Relaxed point defects in MoSI (F-43m)

Each is one defect in a periodic cell, named by the atoms that it adds and removes. Nearby atoms may have rearranged, and its site needn't be the most stable one. Unless it was free, the lattice is the bulk crystal's, which may come from another functional.

One Mo vacancy (I16Mo15S16, charge -2, atomic moments summing to 1.8 μB), loosely relaxed in r2SCAN:
47
Lattice="0 10.4709 0 -10.4709 0 0 0 0 10.4709" pbc="T T T"
Mo -1.036 9.43 0.934
Mo -6.208 4.259 1.021
Mo -4.243 6.223 0.99
S -1.298 1.22 1.225
S -9.246 9.168 1.225
S -3.9 3.922 1.335
I -1.348 6.498 1.328
S -6.544 6.567 1.336
I -3.969 9.12 1.327
I -6.438 1.381 1.375
I -9.085 4.028 1.377
S -3.905 1.335 3.926
S -1.278 3.911 3.91
S -9.132 6.562 3.925
I -3.889 6.576 3.923
I -1.319 9.148 3.868
S -6.555 9.189 3.91
I -9.098 1.37 4.002
I -6.515 3.952 3.953
Mo -6.211 1.018 4.259
Mo -9.448 4.256 4.259
Mo -0.96 6.216 4.252
Mo -4.25 9.507 4.252
Mo -4.243 0.993 6.226
Mo -0.961 4.249 6.216
Mo -9.473 6.224 6.226
Mo -6.218 9.505 6.216
I -1.343 1.336 6.499
I -9.13 9.124 6.499
S -6.546 1.332 6.565
S -9.135 3.921 6.566
I -3.887 3.926 6.568
I -6.539 6.578 6.57
S -1.307 6.554 6.558
S -3.913 9.16 6.558
I -3.974 1.327 9.127
I -1.318 3.875 9.143
I -9.138 6.495 9.125
I -6.594 9.148 9.143
S -1.352 9.115 9.106
S -9.241 1.226 9.168
S -6.558 3.909 9.194
S -3.915 6.552 9.158
Mo -1.029 0.94 9.436
Mo -9.527 9.438 9.436
Mo -4.251 4.246 9.508
Mo -6.22 6.215 9.509

One Mo vacancy (I16Mo15S16, charge -1, atomic moments summing to 0.9 μB), loosely relaxed in r2SCAN:
47
Lattice="0 10.4709 0 -10.4709 0 0 0 0 10.4709" pbc="T T T"
Mo -1.085 9.382 0.922
Mo -6.202 4.265 1.021
Mo -4.244 6.223 0.992
S -1.203 1.217 1.192
S -9.25 9.263 1.191
S -3.895 3.924 1.337
I -1.345 6.492 1.325
S -6.543 6.572 1.337
I -3.977 9.123 1.323
I -6.437 1.399 1.389
I -9.066 4.028 1.39
S -3.899 1.327 3.926
I -6.53 3.937 3.944
S -1.279 3.906 3.916
S -9.14 6.568 3.926
I -3.903 6.564 3.922
I -1.32 9.145 3.859
S -6.56 9.187 3.916
I -9.078 1.389 4.017
Mo -6.204 1.016 4.268
Mo -9.45 4.263 4.269
Mo -0.968 6.212 4.253
Mo -4.255 9.498 4.253
Mo -4.24 0.983 6.227
Mo -0.964 4.245 6.221
Mo -9.483 6.227 6.227
Mo -6.223 9.501 6.222
I -1.352 1.324 6.505
I -9.147 9.119 6.502
S -6.541 1.33 6.575
S -9.135 3.926 6.575
I -3.888 3.914 6.574
S -1.318 6.548 6.558
I -6.551 6.574 6.572
S -3.919 9.148 6.558
S -9.234 1.232 9.102
I -3.936 1.311 9.131
I -9.155 6.53 9.131
S -1.367 9.099 9.095
S -6.554 3.913 9.193
I -1.301 3.853 9.155
S -3.913 6.553 9.158
I -6.609 9.169 9.16
Mo -1.007 0.916 9.448
Mo -9.55 9.459 9.447
Mo -4.246 4.249 9.509
Mo -6.218 6.221 9.508

One S vacancy (I16Mo16S15, charge -1, atomic moments summing to 0.9 μB), loosely relaxed in r2SCAN:
47
Lattice="0 10.4709 0 -10.4709 0 0 0 0 10.4709" pbc="T T T"
Mo -9.478 0.995 0.988
Mo -6.223 4.25 0.971
Mo -4.251 6.223 0.968
Mo -0.96 9.515 1.024
I -6.544 1.326 1.317
S -1.333 1.342 1.3
I -9.148 3.927 1.315
S -3.917 3.919 1.306
S -6.555 6.556 1.307
I -1.322 6.573 1.305
S -9.133 9.14 1.3
I -3.907 9.16 1.296
I -9.144 1.329 3.91
S -3.91 1.309 3.916
I -6.561 3.911 3.906
S -1.325 3.908 3.911
S -9.165 6.562 3.915
I -3.916 6.556 3.9
S -6.563 9.148 3.911
I -1.343 9.126 3.944
Mo -6.215 0.976 4.253
Mo -9.497 4.256 4.252
Mo -0.997 6.214 4.251
Mo -4.256 9.476 4.251
Mo -4.249 0.967 6.22
Mo -0.999 4.252 6.218
Mo -9.507 6.225 6.219
Mo -6.221 9.475 6.218
I -3.922 3.897 6.546
S -6.552 1.308 6.558
I -1.311 1.306 6.575
S -9.166 3.921 6.557
I -6.581 6.555 6.553
S -1.341 6.554 6.55
S -3.919 9.134 6.551
I -9.168 9.164 6.574
I -3.896 1.284 9.146
S -9.117 1.358 9.145
S -6.56 3.913 9.14
I -1.356 3.967 9.124
I -9.181 6.583 9.14
S -3.918 6.554 9.134
I -6.507 9.111 9.12
Mo -0.922 0.892 9.499
Mo -4.253 4.251 9.473
Mo -6.22 6.219 9.475
Mo -9.58 9.554 9.498

One I vacancy (I15Mo16S16, charge +1), relaxed in r2SCAN:
47
Lattice="0 10.4709 0 -10.4709 0 0 0 0 10.4709" pbc="T T T"
Mo -6.189 4.28 0.87
Mo -4.243 6.226 0.925
Mo -9.462 1.006 1.006
Mo -0.963 9.505 0.999
S -1.296 1.339 1.343
S -3.912 3.919 1.273
S -6.551 6.557 1.271
I -1.326 6.579 1.328
I -3.887 9.143 1.327
S -9.128 9.173 1.344
I -6.511 1.418 1.409
I -9.052 3.959 1.408
S -3.914 1.268 3.916
S -1.405 3.929 3.926
I -3.967 6.501 3.879
S -9.199 6.553 3.917
S -6.54 9.064 3.926
I -1.327 9.141 3.925
I -9.062 1.405 3.954
Mo -6.189 0.862 4.279
Mo -9.606 4.279 4.279
Mo -1.043 6.24 4.268
Mo -4.228 9.424 4.268
Mo -4.245 0.924 6.225
Mo -1.045 4.265 6.237
Mo -9.544 6.222 6.225
Mo -6.203 9.423 6.237
I -3.966 3.867 6.502
I -6.598 6.502 6.499
S -6.554 1.263 6.556
I -1.33 1.335 6.567
S -9.205 3.913 6.556
S -1.373 6.573 6.577
I -9.133 9.137 6.57
S -3.896 9.095 6.577
I -3.902 1.325 9.147
S -6.542 3.927 9.073
I -1.328 3.927 9.137
I -9.142 6.568 9.147
S -3.896 6.571 9.094
I -6.543 9.141 9.138
S -9.129 1.339 9.172
S -1.3 9.168 9.169
Mo -4.23 4.264 9.431
Mo -6.204 6.239 9.429
Mo -0.964 0.999 9.508
Mo -9.469 9.504 9.509

One I vacancy (I15Mo16S16, charge -1), loosely relaxed in r2SCAN:
47
Lattice="0 10.4709 0 -10.4709 0 0 0 0 10.4709" pbc="T T T"
Mo -9.465 1.004 1.003
Mo -6.216 4.253 0.951
Mo -4.255 6.212 0.962
Mo -0.967 9.503 0.996
S -1.298 1.336 1.337
S -3.928 3.912 1.315
S -6.555 6.541 1.316
I -1.322 6.579 1.321
I -3.891 9.143 1.323
S -9.134 9.17 1.337
I -6.527 1.402 1.396
I -9.069 3.943 1.395
S -3.944 1.315 3.909
I -9.075 1.394 3.946
S -1.337 3.912 3.906
S -9.155 6.525 3.909
I -3.954 6.518 3.871
S -6.554 9.131 3.906
I -1.311 9.155 3.898
Mo -6.226 0.947 4.256
Mo -9.521 4.242 4.256
Mo -1.001 6.209 4.254
Mo -4.257 9.469 4.255
Mo -4.266 0.965 6.21
Mo -1.008 4.251 6.213
Mo -9.504 6.203 6.21
Mo -6.217 9.461 6.213
S -6.568 1.306 6.544
S -9.162 3.901 6.544
I -3.974 3.872 6.502
I -6.597 6.495 6.505
I -1.33 1.328 6.565
S -1.342 6.554 6.556
I -9.142 9.139 6.562
S -3.915 9.127 6.556
S -6.564 3.904 9.142
I -1.326 3.914 9.14
S -3.917 6.552 9.123
I -6.551 9.143 9.141
S -9.134 1.334 9.168
I -3.905 1.321 9.151
I -9.149 6.557 9.153
S -1.303 9.165 9.164
Mo -0.968 0.996 9.502
Mo -4.255 4.249 9.469
Mo -6.219 6.213 9.47
Mo -9.472 9.499 9.502

One I vacancy (I15Mo16S16, charge -3), loosely relaxed in r2SCAN:
47
Lattice="0 10.4709 0 -10.4709 0 0 0 0 10.4709" pbc="T T T"
Mo -6.213 4.255 0.947
Mo -9.469 1 1.011
Mo -4.263 6.204 0.967
Mo -0.96 9.511 0.999
S -1.295 1.34 1.345
S -3.937 3.911 1.317
S -6.556 6.531 1.318
I -1.321 6.578 1.322
I -3.895 9.146 1.322
S -9.131 9.173 1.344
I -6.531 1.404 1.412
I -9.066 3.938 1.409
S -3.958 1.314 3.907
S -1.334 3.905 3.902
S -9.156 6.51 3.906
I -3.942 6.529 3.895
S -6.561 9.133 3.902
I -1.31 9.155 3.9
I -9.058 1.411 3.967
Mo -6.242 0.943 4.263
Mo -9.524 4.227 4.263
Mo -0.999 6.2 4.258
Mo -4.266 9.471 4.258
Mo -4.275 0.966 6.196
Mo -1.005 4.239 6.208
Mo -9.503 6.193 6.196
Mo -6.229 9.464 6.207
S -6.572 1.31 6.546
I -1.353 1.317 6.545
S -9.159 3.896 6.546
I -3.962 3.867 6.479
I -6.604 6.508 6.483
I -9.15 9.115 6.543
S -1.336 6.544 6.556
S -3.924 9.133 6.556
I -3.896 1.346 9.148
S -6.558 3.909 9.133
I -1.313 3.901 9.135
I -9.121 6.568 9.15
S -3.907 6.561 9.131
I -6.565 9.152 9.133
S -9.127 1.34 9.178
S -1.301 9.168 9.163
Mo -0.951 0.99 9.513
Mo -4.262 4.263 9.466
Mo -6.204 6.205 9.467
Mo -9.478 9.516 9.512

One I vacancy (I15Mo16S16, charge -2, atomic moments summing to 0.8 μB), relaxed in r2SCAN:
47
Lattice="0 10.4709 0 -10.4709 0 0 0 0 10.4709" pbc="T T T"
Mo -6.207 4.262 0.929
Mo -9.465 1.003 1.009
Mo -4.254 6.215 0.957
Mo -0.964 9.503 1.003
S -1.297 1.336 1.342
S -3.926 3.918 1.307
S -6.551 6.542 1.306
I -1.312 6.566 1.315
S -9.132 9.172 1.342
I -3.902 9.158 1.314
I -6.533 1.405 1.412
I -9.062 3.935 1.412
S -3.957 1.313 3.909
S -1.344 3.91 3.91
S -9.155 6.512 3.91
I -3.944 6.523 3.886
S -6.559 9.124 3.911
I -1.307 9.161 3.902
I -9.07 1.399 3.959
Mo -6.239 0.935 4.268
Mo -9.533 4.23 4.267
Mo -1 6.205 4.258
Mo -4.264 9.467 4.258
Mo -4.275 0.964 6.205
Mo -1.012 4.246 6.214
Mo -9.503 6.194 6.205
Mo -6.222 9.455 6.215
S -6.576 1.299 6.55
S -9.168 3.892 6.549
I -3.958 3.876 6.497
I -6.59 6.508 6.494
I -1.34 1.317 6.558
S -1.34 6.551 6.556
I -9.151 9.128 6.559
S -3.918 9.128 6.556
I -3.905 1.331 9.149
S -6.556 3.912 9.111
I -1.312 3.905 9.142
I -9.136 6.564 9.15
S -3.907 6.561 9.117
I -6.565 9.156 9.143
S -9.131 1.338 9.174
S -1.302 9.166 9.169
Mo -0.961 0.994 9.509
Mo -4.256 4.259 9.454
Mo -6.209 6.212 9.453
Mo -9.475 9.508 9.509

One interstitial Mo atom (I16Mo17S16, charge +2), relaxed in r2SCAN:
49
Lattice="0 10.4709 0 -10.4709 0 0 0 0 10.4709" pbc="T T T"
Mo -9.463 0.988 0.99
Mo -6.239 4.243 0.99
Mo -4.247 6.239 0.989
Mo -0.989 9.467 0.989
I -6.559 1.324 1.315
S -1.292 1.297 1.293
I -9.139 3.914 1.314
S -3.938 3.939 1.293
S -6.553 6.548 1.335
I -1.325 6.574 1.322
I -3.905 9.139 1.319
S -9.155 9.152 1.335
Mo -2.62 2.614 2.62
I -9.148 1.309 3.928
S -3.943 1.291 3.942
I -6.559 3.916 3.914
S -1.293 3.94 3.938
S -9.154 6.548 3.9
I -3.918 6.56 3.921
I -1.32 9.141 3.909
S -6.55 9.155 3.899
Mo -6.242 0.989 4.245
Mo -9.463 4.242 4.246
Mo -0.988 6.239 4.247
Mo -4.245 9.463 4.246
Mo -4.244 0.989 6.241
Mo -0.99 4.243 6.239
Mo -9.497 6.207 6.205
Mo -6.209 9.496 6.207
S -6.548 1.333 6.55
I -1.309 1.317 6.552
S -9.156 3.9 6.552
I -3.913 3.92 6.555
S -1.332 6.548 6.553
I -6.559 6.568 6.56
I -9.14 9.147 6.556
S -3.901 9.155 6.55
I -3.923 1.31 9.15
I -1.316 3.917 9.144
I -9.146 6.555 9.149
I -6.559 9.145 9.14
S -9.154 1.331 9.155
S -6.552 3.901 9.156
S -3.902 6.548 9.155
S -1.332 9.152 9.156
Mo -0.989 0.988 9.464
Mo -4.246 4.243 9.464
Mo -6.207 6.207 9.5
Mo -9.497 9.497 9.499

One interstitial Mo atom (I16Mo17S16, charge +4, atomic moments summing to 1.8 μB), loosely relaxed in r2SCAN:
49
Lattice="0 10.4709 0 -10.4709 0 0 0 0 10.4709" pbc="T T T"
Mo -9.454 0.994 0.991
Mo -6.245 4.24 0.992
Mo -4.239 6.252 0.991
Mo -0.994 9.458 0.992
I -6.563 1.325 1.322
S -1.285 1.288 1.288
I -9.133 3.913 1.32
S -3.944 3.949 1.287
S -6.546 6.544 1.336
I -1.319 6.569 1.321
I -3.911 9.146 1.316
S -9.16 9.158 1.336
Mo -2.621 2.613 2.622
I -9.14 1.311 3.917
S -3.95 1.282 3.947
I -6.557 3.914 3.909
S -1.283 3.95 3.943
S -9.156 6.547 3.902
I -3.921 6.558 3.919
I -1.316 9.146 3.911
S -6.548 9.155 3.903
Mo -6.253 0.99 4.245
Mo -9.452 4.239 4.241
Mo -0.993 6.252 4.242
Mo -4.242 9.45 4.244
Mo -4.243 0.99 6.25
Mo -0.993 4.241 6.243
Mo -9.496 6.207 6.208
Mo -6.213 9.491 6.213
S -9.16 3.898 6.549
S -1.335 6.544 6.549
S -6.549 1.329 6.552
I -1.323 1.328 6.568
I -3.91 3.914 6.564
I -6.556 6.564 6.554
I -9.141 9.148 6.551
S -3.904 9.156 6.551
I -3.919 1.312 9.135
I -1.319 3.913 9.131
I -6.556 9.146 9.144
S -9.157 1.331 9.154
S -6.545 3.898 9.158
S -3.902 6.547 9.154
I -9.152 6.553 9.157
S -1.335 9.159 9.158
Mo -0.993 0.995 9.457
Mo -4.238 4.239 9.456
Mo -6.208 6.207 9.497
Mo -9.496 9.496 9.497

One interstitial Mo atom (I16Mo17S16, charge +6), loosely relaxed in r2SCAN:
49
Lattice="0 10.4709 0 -10.4709 0 0 0 0 10.4709" pbc="T T T"
Mo -9.48 1.012 0.988
Mo -6.232 4.218 0.993
Mo -4.199 6.239 0.998
Mo -0.987 9.471 1.015
I -6.572 1.318 1.318
S -1.327 1.295 1.288
I -9.139 3.901 1.315
S -3.94 3.946 1.334
S -6.511 6.524 1.317
I -1.309 6.564 1.33
I -3.898 9.133 1.333
S -9.157 9.177 1.345
Mo -2.623 2.608 2.621
I -9.145 1.306 3.919
S -3.934 1.293 3.925
I -6.567 3.905 3.913
S -1.297 3.897 3.948
S -9.144 6.543 3.89
I -3.915 6.558 3.934
I -1.313 9.136 3.923
S -6.532 9.161 3.913
Mo -6.237 1.003 4.233
Mo -9.471 4.236 4.203
Mo -0.983 6.218 4.223
Mo -4.224 9.465 4.238
Mo -4.238 1.008 6.232
Mo -1.022 4.238 6.235
Mo -9.499 6.232 6.201
Mo -6.222 9.485 6.223
S -6.549 1.326 6.54
S -9.188 3.918 6.515
S -1.342 6.54 6.53
I -6.556 6.558 6.549
S -3.911 9.171 6.549
I -1.332 1.322 6.565
I -3.932 3.925 6.562
I -9.143 9.149 6.563
S -9.164 1.34 9.149
I -3.923 1.321 9.143
I -1.337 3.914 9.142
I -6.565 9.132 9.137
S -6.532 3.888 9.163
I -9.162 6.543 9.162
S -3.892 6.553 9.16
S -1.319 9.186 9.183
Mo -0.999 1.027 9.467
Mo -4.225 4.245 9.485
Mo -6.203 6.201 9.474
Mo -9.477 9.5 9.502

One interstitial Mo atom (I16Mo17S16, charge -2, atomic moments summing to 1.6 μB), relaxed in r2SCAN:
49
Lattice="0 10.4709 0 -10.4709 0 0 0 0 10.4709" pbc="T T T"
Mo -9.484 0.992 0.971
Mo -6.219 4.241 0.974
Mo -4.241 6.22 0.971
Mo -0.992 9.485 0.973
I -6.568 1.315 1.33
S -1.338 1.335 1.302
I -9.133 3.921 1.326
S -3.898 3.895 1.303
S -6.54 6.54 1.333
I -1.314 6.571 1.329
I -3.917 9.137 1.329
S -9.164 9.164 1.333
Mo -2.617 2.616 2.683
S -3.984 1.25 3.884
I -9.172 1.348 3.904
I -6.533 3.888 3.901
S -1.255 3.978 3.875
I -3.885 6.532 3.904
S -9.109 6.596 3.934
S -6.597 9.107 3.934
I -1.345 9.17 3.899
Mo -6.276 0.94 4.262
Mo -9.431 4.293 4.262
Mo -0.941 6.273 4.263
Mo -4.293 9.428 4.262
Mo -4.273 0.96 6.217
Mo -0.962 4.271 6.215
Mo -9.478 6.227 6.229
Mo -6.23 9.473 6.231
I -1.336 1.341 6.532
I -3.893 3.897 6.533
S -6.57 1.308 6.564
S -9.137 3.921 6.564
I -6.548 6.553 6.571
S -1.312 6.567 6.564
S -3.925 9.134 6.564
I -9.15 9.156 6.571
S -9.158 1.333 9.141
I -3.906 1.327 9.141
S -6.55 3.899 9.144
I -1.324 3.909 9.135
S -3.899 6.546 9.141
S -1.334 9.154 9.143
I -9.14 6.562 9.155
I -6.56 9.143 9.159
Mo -0.99 0.988 9.463
Mo -4.245 4.243 9.463
Mo -6.197 6.198 9.503
Mo -9.506 9.506 9.502

One interstitial Mo atom (I16Mo17S16, charge -4), loosely relaxed in r2SCAN:
49
Lattice="0 10.4709 0 -10.4709 0 0 0 0 10.4709" pbc="T T T"
Mo -9.464 0.969 0.969
Mo -6.244 4.263 0.97
Mo -4.265 6.239 0.968
Mo -0.97 9.462 0.968
I -6.541 1.326 1.328
S -1.309 1.304 1.313
I -9.162 3.905 1.327
S -3.93 3.923 1.313
I -1.334 6.549 1.335
S -6.562 6.561 1.324
S -9.143 9.143 1.325
I -3.904 9.16 1.331
Mo -2.613 2.62 2.612
I -9.15 1.332 3.901
S -3.928 1.307 3.927
I -6.541 3.906 3.909
S -1.311 3.921 3.927
S -9.147 6.556 3.912
I -3.899 6.555 3.9
S -6.561 9.144 3.913
I -1.332 9.155 3.9
Mo -6.239 0.971 4.265
Mo -9.466 4.262 4.265
Mo -0.97 6.237 4.267
Mo -4.262 9.465 4.266
Mo -4.264 0.97 6.238
Mo -0.969 4.264 6.24
Mo -9.498 6.206 6.206
Mo -6.215 9.488 6.214
I -3.899 3.9 6.549
I -6.55 6.559 6.549
S -6.563 1.318 6.565
I -1.336 1.337 6.553
S -9.142 3.912 6.563
S -1.321 6.562 6.564
S -3.915 9.142 6.565
I -9.14 9.151 6.554
S -9.144 1.318 9.145
I -3.89 1.342 9.146
S -6.563 3.911 9.141
I -1.339 3.89 9.149
I -9.141 6.56 9.149
S -3.914 6.559 9.145
I -6.558 9.146 9.14
S -1.322 9.14 9.14
Mo -0.967 0.966 9.468
Mo -4.266 4.266 9.468
Mo -6.208 6.205 9.5
Mo -9.499 9.495 9.501

One interstitial Mo atom (I16Mo17S16, charge +3, atomic moments summing to 0.9 μB), loosely relaxed in r2SCAN:
49
Lattice="0 10.4709 0 -10.4709 0 0 0 0 10.4709" pbc="T T T"
Mo -9.456 0.993 0.99
Mo -6.243 4.238 0.99
Mo -4.239 6.249 0.988
Mo -0.995 9.46 0.99
I -6.565 1.321 1.308
S -1.276 1.281 1.317
I -9.126 3.915 1.311
S -3.951 3.958 1.317
S -6.547 6.544 1.331
I -1.318 6.578 1.311
I -3.91 9.138 1.312
S -9.16 9.156 1.332
Mo -2.62 2.613 2.621
I -9.143 1.305 3.933
S -3.958 1.274 3.916
I -6.562 3.923 3.918
S -1.277 3.956 3.914
S -9.157 6.546 3.906
I -3.923 6.567 3.926
I -1.313 9.14 3.917
S -6.546 9.158 3.907
Mo -6.249 0.996 4.246
Mo -9.456 4.237 4.243
Mo -0.994 6.248 4.244
Mo -4.239 9.455 4.247
Mo -4.239 0.993 6.233
Mo -0.994 4.238 6.227
Mo -9.5 6.204 6.21
Mo -6.207 9.498 6.212
S -9.162 3.894 6.55
S -1.339 6.541 6.55
S -6.543 1.337 6.551
I -1.312 1.319 6.555
I -3.91 3.915 6.561
I -6.563 6.573 6.563
I -9.135 9.145 6.561
S -3.897 9.16 6.551
I -3.922 1.313 9.147
I -1.321 3.912 9.133
I -6.565 9.138 9.131
S -9.16 1.334 9.155
S -6.544 3.894 9.157
I -9.154 6.549 9.157
S -3.899 6.544 9.153
S -1.338 9.16 9.157
Mo -0.995 0.995 9.473
Mo -4.239 4.239 9.474
Mo -6.206 6.203 9.496
Mo -9.5 9.498 9.496

One interstitial Mo atom (I16Mo17S16, charge +1, atomic moments summing to 0.8 μB), loosely relaxed in r2SCAN:
49
Lattice="0 10.4709 0 -10.4709 0 0 0 0 10.4709" pbc="T T T"
Mo -9.416 0.944 0.988
Mo -6.284 4.288 0.988
Mo -4.29 6.287 0.987
Mo -0.943 9.421 0.987
I -6.525 1.345 1.314
I -9.173 3.896 1.314
I -1.34 6.533 1.314
S -6.602 6.598 1.3
S -9.104 9.102 1.3
I -3.88 9.172 1.32
S -1.215 1.221 1.383
S -4.012 4.017 1.383
Mo -2.623 2.61 2.536
I -9.121 1.3 3.917
S -3.895 1.339 3.948
I -6.585 3.931 3.912
S -1.342 3.89 3.939
S -9.184 6.52 3.88
I -3.931 6.589 3.914
I -1.311 9.115 3.905
S -6.521 9.185 3.88
Mo -6.209 1.013 4.243
Mo -9.496 4.22 4.243
Mo -1.013 6.207 4.242
Mo -4.222 9.496 4.244
Mo -4.231 1.001 6.245
Mo -1.005 4.228 6.239
Mo -9.515 6.189 6.188
Mo -6.191 9.513 6.19
S -6.537 1.346 6.547
S -9.169 3.885 6.547
S -1.348 6.534 6.547
I -6.565 6.573 6.546
I -9.126 9.135 6.55
S -3.887 9.167 6.547
I -1.32 1.321 6.579
I -3.912 3.912 6.581
I -9.162 6.542 9.135
I -6.552 9.152 9.118
S -9.147 1.32 9.156
I -3.913 1.323 9.178
S -6.558 3.913 9.156
I -1.324 3.911 9.175
S -3.913 6.557 9.156
S -1.32 9.146 9.155
Mo -0.975 0.975 9.511
Mo -4.259 4.259 9.511
Mo -6.224 6.224 9.475
Mo -9.479 9.48 9.475

One interstitial Mo atom (I16Mo17S16, charge -1, atomic moments summing to 2.4 μB), relaxed in r2SCAN:
49
Lattice="0 10.4709 0 -10.4709 0 0 0 0 10.4709" pbc="T T T"
Mo -9.457 0.972 0.97
Mo -6.24 4.26 0.971
Mo -4.26 6.247 0.97
Mo -0.973 9.464 0.971
I -6.543 1.328 1.324
S -1.298 1.305 1.299
I -9.15 3.909 1.321
S -3.928 3.935 1.299
S -6.564 6.562 1.321
I -1.32 6.553 1.321
S -9.142 9.139 1.321
I -3.906 9.162 1.323
Mo -2.621 2.612 2.622
I -9.163 1.325 3.909
S -3.942 1.291 3.942
I -6.544 3.908 3.907
S -1.299 3.935 3.929
I -3.909 6.539 3.911
S -9.138 6.566 3.914
S -6.568 9.136 3.92
I -1.324 9.161 3.906
Mo -6.251 0.968 4.268
Mo -9.458 4.263 4.262
Mo -0.971 6.247 4.262
Mo -4.265 9.453 4.268
Mo -4.266 0.967 6.249
Mo -0.973 4.261 6.24
Mo -9.485 6.219 6.216
Mo -6.225 9.48 6.223
I -1.326 1.327 6.545
I -3.906 3.906 6.545
I -9.151 9.154 6.55
S -6.569 1.312 6.571
S -9.142 3.916 6.567
I -6.551 6.554 6.55
S -1.318 6.563 6.567
S -3.922 9.135 6.571
S -9.138 1.315 9.137
S -6.564 3.915 9.14
S -3.917 6.566 9.137
S -1.318 9.14 9.139
I -3.905 1.328 9.157
I -1.319 3.913 9.153
I -9.153 6.549 9.154
I -6.552 9.151 9.152
Mo -0.97 0.973 9.459
Mo -4.26 4.263 9.459
Mo -6.219 6.218 9.488
Mo -9.485 9.484 9.487

One interstitial Mo atom (I16Mo17S16, charge -3, atomic moments summing to 0.7 μB), loosely relaxed in r2SCAN:
49
Lattice="0 10.4709 0 -10.4709 0 0 0 0 10.4709" pbc="T T T"
Mo -9.452 0.961 0.967
Mo -6.253 4.273 0.97
Mo -4.272 6.251 0.965
Mo -0.959 9.451 0.971
I -6.544 1.337 1.334
S -1.285 1.285 1.341
I -9.164 3.904 1.329
S -3.948 3.949 1.343
I -1.33 6.536 1.326
S -6.573 6.573 1.313
S -9.13 9.131 1.312
I -3.894 9.156 1.336
Mo -2.618 2.614 2.604
I -9.148 1.326 3.899
S -3.936 1.299 3.919
I -6.557 3.902 3.896
S -1.304 3.932 3.905
S -9.143 6.561 3.915
I -3.9 6.566 3.888
S -6.564 9.139 3.92
I -1.321 9.162 3.91
Mo -6.244 0.969 4.267
Mo -9.464 4.265 4.264
Mo -0.968 6.243 4.263
Mo -4.263 9.461 4.268
Mo -4.261 0.97 6.234
Mo -0.979 4.252 6.229
Mo -9.5 6.205 6.21
Mo -6.219 9.487 6.221
I -1.326 1.318 6.541
I -9.157 9.161 6.549
S -6.561 1.318 6.567
S -9.149 3.906 6.563
I -3.9 3.892 6.559
I -6.551 6.557 6.561
S -1.328 6.553 6.563
S -3.916 9.142 6.568
S -9.146 1.322 9.142
S -6.556 3.913 9.141
I -9.152 6.55 9.127
S -3.912 6.557 9.141
S -1.32 9.148 9.142
I -6.546 9.156 9.15
I -3.894 1.341 9.153
I -1.326 3.911 9.158
Mo -0.972 0.977 9.481
Mo -4.257 4.262 9.484
Mo -6.21 6.211 9.49
Mo -9.493 9.493 9.489

One interstitial S atom (I16Mo16S17, charge +2), loosely relaxed in r2SCAN:
49
Lattice="0 10.4709 0 -10.4709 0 0 0 0 10.4709" pbc="T T T"
Mo -6.218 4.229 1.014
Mo -4.232 6.227 1.008
Mo -9.497 0.991 1.125
Mo -0.988 9.498 1.121
I -6.544 1.278 1.336
I -9.149 3.891 1.35
S -3.911 3.926 1.342
S -6.539 6.534 1.343
I -1.271 6.562 1.337
S -9.147 9.153 1.429
I -3.884 9.152 1.354
S -1.331 1.329 1.492
S -9.076 6.359 3.772
S -6.359 9.081 3.767
I -6.519 3.819 3.928
I -3.822 6.518 3.933
I -9.113 1.234 3.974
S -3.894 1.288 3.999
S -1.292 3.908 3.995
I -1.23 9.104 3.968
Mo -6.2 0.892 4.241
Mo -0.888 6.205 4.241
Mo -9.436 4.117 4.254
Mo -4.117 9.438 4.256
S -8.344 8.338 5.974
Mo -9.328 6.13 6.12
Mo -6.134 9.327 6.115
Mo -4.274 0.95 6.286
Mo -0.954 4.274 6.284
S -6.603 1.139 6.533
S -1.142 6.602 6.534
I -1.504 1.505 6.627
S -9.15 3.805 6.573
I -3.91 3.918 6.61
I -6.317 6.321 6.565
S -3.819 9.144 6.579
I -9.864 9.858 6.903
I -9.125 6.593 9.074
I -6.591 9.127 9.071
I -3.962 1.325 9.217
S -6.553 3.893 9.189
I -1.324 3.958 9.213
S -3.89 6.556 9.181
S -9.199 1.394 9.326
S -1.408 9.197 9.328
Mo -4.247 4.251 9.511
Mo -6.199 6.204 9.497
Mo -9.565 9.555 9.604
Mo -1.04 1.037 9.652

One interstitial S atom (I16Mo16S17, charge +4), loosely relaxed in r2SCAN:
49
Lattice="0 10.4709 0 -10.4709 0 0 0 0 10.4709" pbc="T T T"
Mo -9.446 0.964 0.961
Mo -6.263 4.264 0.968
Mo -4.271 6.262 0.961
Mo -0.97 9.446 0.968
I -6.538 1.348 1.343
S -1.276 1.281 1.275
I -9.149 3.891 1.348
S -3.956 3.962 1.273
S -6.564 6.558 1.332
I -1.346 6.559 1.348
S -9.146 9.142 1.331
I -3.885 9.166 1.342
I -9.155 1.346 3.888
I -6.539 3.892 3.886
I -3.888 6.549 3.886
S -9.142 6.564 3.91
S -6.559 9.145 3.908
I -1.338 9.17 3.887
S -3.96 1.274 3.962
S -1.274 3.961 3.957
Mo -6.263 0.969 4.269
Mo -9.444 4.271 4.276
Mo -0.964 6.262 4.274
Mo -4.264 9.442 4.27
Mo -9.458 6.245 6.247
Mo -6.25 9.452 6.249
Mo -4.266 0.968 6.266
Mo -0.968 4.265 6.263
I -6.324 6.36 6.314
I -9.337 9.368 6.334
I -1.34 1.35 6.537
I -3.885 3.895 6.538
S -6.561 1.321 6.564
S -9.144 3.906 6.57
S -1.327 6.56 6.568
S -3.91 9.144 6.566
S -7.862 7.805 7.875
S -9.143 1.321 9.138
S -6.567 3.906 9.144
S -3.912 6.565 9.139
S -1.328 9.14 9.144
I -3.891 1.345 9.162
I -1.348 3.887 9.151
I -6.343 9.382 9.346
Mo -0.965 0.963 9.446
Mo -4.273 4.271 9.444
I -9.393 6.327 9.394
Mo -6.248 6.245 9.463
Mo -9.459 9.455 9.462
